Relaxed structures from a DFT study of the aqueous equilibrium [In(C3H4N2)(H2O)5]³⁺ + C3H4N2 ⇌ [In(C3H4N2)2(H2O)4]³⁺ + H2O; ligand, in any protonation state: imidazole

They can include metastable forms and fragments. Learned potentials proposed many of the starting structures.

A dissolved species (6 C, 16 H, 1 In, 4 N and 4 O atoms, charge +3, singlet), relaxed in B3LYP-D4 in a continuum of water:
31
pbc="F F F"
In 0.019 -0.018 -0.033
C 1.854 2.537 0.472
C 3.109 3.02 0.216
N 3.759 2.03 -0.488
C 2.929 0.99 -0.651
N 1.759 1.268 -0.076
H 1.024 2.997 1.002
H 3.588 3.962 0.468
H 3.186 0.071 -1.174
C -3.112 -2.943 0.66
C -1.932 -2.325 0.977
N -1.699 -1.333 0.038
C -2.713 -1.351 -0.827
N -3.578 -2.313 -0.474
H -3.652 -3.76 1.132
H -1.244 -2.515 1.796
H -2.835 -0.697 -1.688
O 0.326 -0.38 -2.235
O -1.374 1.695 -0.507
O -0.205 0.301 2.193
O 1.41 -1.757 0.352
H 4.717 2.072 -0.835
H -4.44 -2.535 -0.971
H -0.35 -0.917 -2.683
H 0.426 0.426 -2.772
H -0.949 2.55 -0.696
H -2.039 1.874 0.18
H 0.242 1.075 2.575
H -1.119 0.328 2.527
H 1.007 -2.642 0.323
H 1.889 -1.711 1.198

A dissolved species (6 C, 18 H, 1 In, 4 N and 5 O atoms, charge +3, singlet), relaxed in B3LYP-D4 in a continuum of water:
34
pbc="F F F"
In -0.004 0.053 -0.003
C 1.97 2.638 -2.868
C 1.619 2.28 -1.594
N 0.853 1.128 -1.665
C 0.742 0.797 -2.952
N 1.407 1.692 -3.697
H 2.559 3.467 -3.25
H 1.859 2.756 -0.648
H 0.202 -0.058 -3.348
C -1.633 -2.767 2.86
C -1.132 -2.433 1.631
N -0.854 -1.076 1.63
C -1.179 -0.599 2.832
N -1.652 -1.598 3.591
H -1.972 -3.713 3.272
H -0.953 -3.057 0.76
H -1.081 0.433 3.158
O -0.326 2.019 1.203
O -2.133 0.978 -0.507
O 1.486 -1.709 -0.527
O 1.918 0.456 1.279
O -1.031 -1.393 -1.511
H 1.478 1.668 -4.714
H -1.973 -1.499 4.553
H -1.095 2.488 0.836
H 0.404 2.66 1.203
H -2.879 0.471 -0.144
H -2.308 1.046 -1.461
H 1.633 -2.34 0.197
H 2.372 -1.413 -0.797
H 2.488 -0.321 1.403
H 1.746 0.793 2.174
H -0.571 -2.245 -1.579
H -1.96 -1.602 -1.318

A dissolved species (6 C, 16 H, 1 In, 4 N and 4 O atoms, charge +3, singlet), relaxed in B3LYP-D4 in a continuum of water:
31
pbc="F F F"
In 0.81 0.119 0.423
C -0.149 -1.514 -3.497
C 0.241 -0.5 -2.664
N 0.304 -1 -1.373
C -0.04 -2.287 -1.425
N -0.317 -2.621 -2.694
H -0.317 -1.545 -4.57
H 0.476 0.536 -2.889
H -0.094 -2.97 -0.581
C -3.401 1.163 0.725
C -2.326 0.583 0.107
N -1.201 0.817 0.881
C -1.587 1.523 1.944
N -2.908 1.744 1.874
H -4.452 1.213 0.455
H -2.278 0.025 -0.824
H -0.945 1.87 2.749
O 0.594 -1.676 1.746
O 1.585 1.178 2.248
O 1.341 1.972 -0.712
O 2.943 -0.548 0.199
H -0.605 -3.548 -3.005
H -3.452 2.26 2.565
H 0.034 -1.545 2.532
H 1.427 -2.062 2.068
H 2.026 0.602 2.897
H 2.209 1.902 2.065
H 2.293 2.155 -0.795
H 0.937 2.79 -0.374
H 3.597 0.02 0.642
H 3.256 -0.654 -0.717

A dissolved species (6 C, 16 H, 1 In, 4 N and 4 O atoms, charge +3, singlet), relaxed in B3LYP-D4 in a continuum of water:
31
pbc="F F F"
In -0.752 -0.353 0.4
C 1.946 3.047 0.624
C 1.492 1.88 0.07
N 0.404 1.444 0.809
C 0.203 2.327 1.787
N 1.12 3.302 1.697
H 2.766 3.706 0.354
H 1.86 1.331 -0.792
H -0.575 2.279 2.544
C 1.201 -1.298 -3.377
C 0.228 -0.69 -2.629
N 0.421 -1.036 -1.302
C 1.487 -1.834 -1.248
N 1.975 -2.008 -2.485
H 1.406 -1.29 -4.444
H -0.583 -0.038 -2.94
H 1.909 -2.281 -0.35
O -2.12 -2.11 0.078
O 0.389 -1.607 1.861
O -2.142 0.12 2.096
O -2.213 0.764 -0.879
H 1.186 4.102 2.326
H 2.788 -2.578 -2.719
H -2.639 -2.372 0.858
H -1.682 -2.92 -0.239
H -0.079 -2.397 2.182
H 0.703 -1.137 2.653
H -3.076 0.209 1.84
H -2.124 -0.521 2.828
H -3.057 0.309 -1.043
H -2.442 1.654 -0.56

A dissolved species with 12 outer waters (6 C, 40 H, 1 In, 4 N and 16 O atoms, charge +3, singlet), relaxed in B3LYP-D4 in a continuum of water:
67
pbc="F F F"
In 1.45 0.361 0.164
C 3.193 3.045 0.474
C 4.39 3.596 0.1
N 5.015 2.645 -0.678
C 4.221 1.565 -0.766
N 3.104 1.779 -0.076
H 2.4 3.46 1.09
H 4.844 4.56 0.314
H 4.47 0.665 -1.322
C -1.677 -2.559 1.13
C -0.433 -2.008 1.318
N -0.242 -1.031 0.361
C -1.341 -0.993 -0.388
N -2.224 -1.901 0.051
H -2.208 -3.342 1.663
H 0.322 -2.24 2.063
H -1.515 -0.331 -1.232
O 1.682 -0.24 -1.975
O 0.06 2.046 -0.124
O 1.426 0.703 2.369
O 2.947 -1.264 0.544
H 5.93 2.738 -1.119
H -3.149 -2.032 -0.384
H 1.862 -1.215 -2.001
H 0.894 -0.067 -2.558
H -0.068 2.383 -1.046
H -0.853 1.952 0.281
H 1.883 -0.055 2.815
H 0.489 0.713 2.73
H 2.78 -2.028 -0.061
H 2.916 -1.568 1.487
O -2.903 -0.863 -3.788
H -2.041 -0.399 -3.661
H -3.367 -0.349 -4.466
O -4.423 -1.429 -1.611
H -5.24 -1.859 -1.904
H -3.908 -1.22 -2.434
O -2.282 1.863 1.076
H -2.584 2.758 1.363
H -3.068 1.433 0.652
O -0.413 0.373 -3.559
H -0.094 0.364 -4.476
H -0.474 1.33 -3.319
O -4.548 0.836 -0.044
H -4.546 0.021 -0.601
H -5.209 0.669 0.645
O -1.09 0.72 3.234
H -1.594 1.084 2.461
H -1.372 -0.206 3.3
O 1.172 -3.548 4.227
H 0.999 -4.233 3.561
H 0.291 -3.227 4.478
O 2.718 -1.551 3.21
H 3.521 -1.512 3.751
H 2.161 -2.276 3.593
O -3.109 4.341 1.938
H -2.568 4.659 2.678
H -3.027 5.034 1.263
O -0.391 2.956 -2.645
H -1.194 3.499 -2.707
H 0.317 3.504 -3.021
O 2.273 -2.848 -1.539
H 2.913 -3.358 -2.058
H 1.466 -3.419 -1.452
O 0.024 -4.333 -1.228
H -0.683 -4.009 -1.81
H -0.297 -4.142 -0.331

A dissolved species with 12 outer waters (6 C, 42 H, 1 In, 4 N and 17 O atoms, charge +3, singlet), relaxed in B3LYP-D4 in a continuum of water:
70
pbc="F F F"
In 0.344 -0.165 -1.025
C 1.03 0.884 -5.196
C 0.393 1.04 -3.993
N 0.928 0.13 -3.098
C 1.866 -0.56 -3.741
N 1.948 -0.126 -5.009
H 0.913 1.393 -6.148
H -0.397 1.728 -3.709
H 2.479 -1.353 -3.32
C -1.654 -0.787 2.783
C -1.544 -0.979 1.43
N -0.367 -0.389 1.007
C 0.216 0.149 2.077
N -0.535 -0.079 3.164
H -2.419 -1.085 3.494
H -2.212 -1.487 0.741
H 1.148 0.706 2.081
O 0.086 2.143 -0.713
O -1.86 0.503 -1.605
O 1.607 -2.111 -0.748
O 2.464 0.534 -0.478
O -0.89 -2.053 -1.746
H 2.591 -0.489 -5.712
H -0.34 0.317 4.103
H -0.594 2.329 -0.013
H 0.897 2.616 -0.41
H -2.17 0.079 -2.443
H -1.89 1.459 -1.765
H 1.128 -2.732 -0.139
H 2.461 -1.953 -0.284
H 2.964 -0.043 0.146
H 2.569 1.467 -0.164
H -0.299 -2.78 -1.998
H -1.426 -1.85 -2.554
O -3.372 4.671 0.45
H -4.036 4.922 1.111
H -3.886 4.476 -0.35
O 2.428 3.11 0.291
H 2.395 3.229 1.28
H 3.016 3.795 -0.06
O 3.636 -1.406 0.976
H 4.567 -1.67 1.002
H 3.191 -1.819 1.764
O -2.369 -1.041 -3.76
H -1.895 -0.798 -4.571
H -3.258 -1.378 -4.039
O -4.809 -1.97 -4.51
H -5.541 -1.448 -4.145
H -4.98 -2.876 -4.205
O 2.189 -2.604 2.916
H 1.491 -2.997 2.34
H 1.724 -1.978 3.492
O -0.147 1.484 5.455
H -0.243 2.264 4.859
H 0.745 1.556 5.827
O -1.746 2.641 1.245
H -2.383 3.345 0.961
H -2.285 1.852 1.414
O -0.439 3.443 3.521
H -0.774 4.326 3.743
H -0.945 3.157 2.718
O 0.836 -6.375 0.771
H 0.631 -6.907 1.557
H 0.305 -6.772 0.062
O 0.429 -3.704 1.095
H 0.524 -4.684 0.987
H -0.512 -3.54 1.257
O 2.239 3.332 2.958
H 1.277 3.378 3.182
H 2.561 2.528 3.393
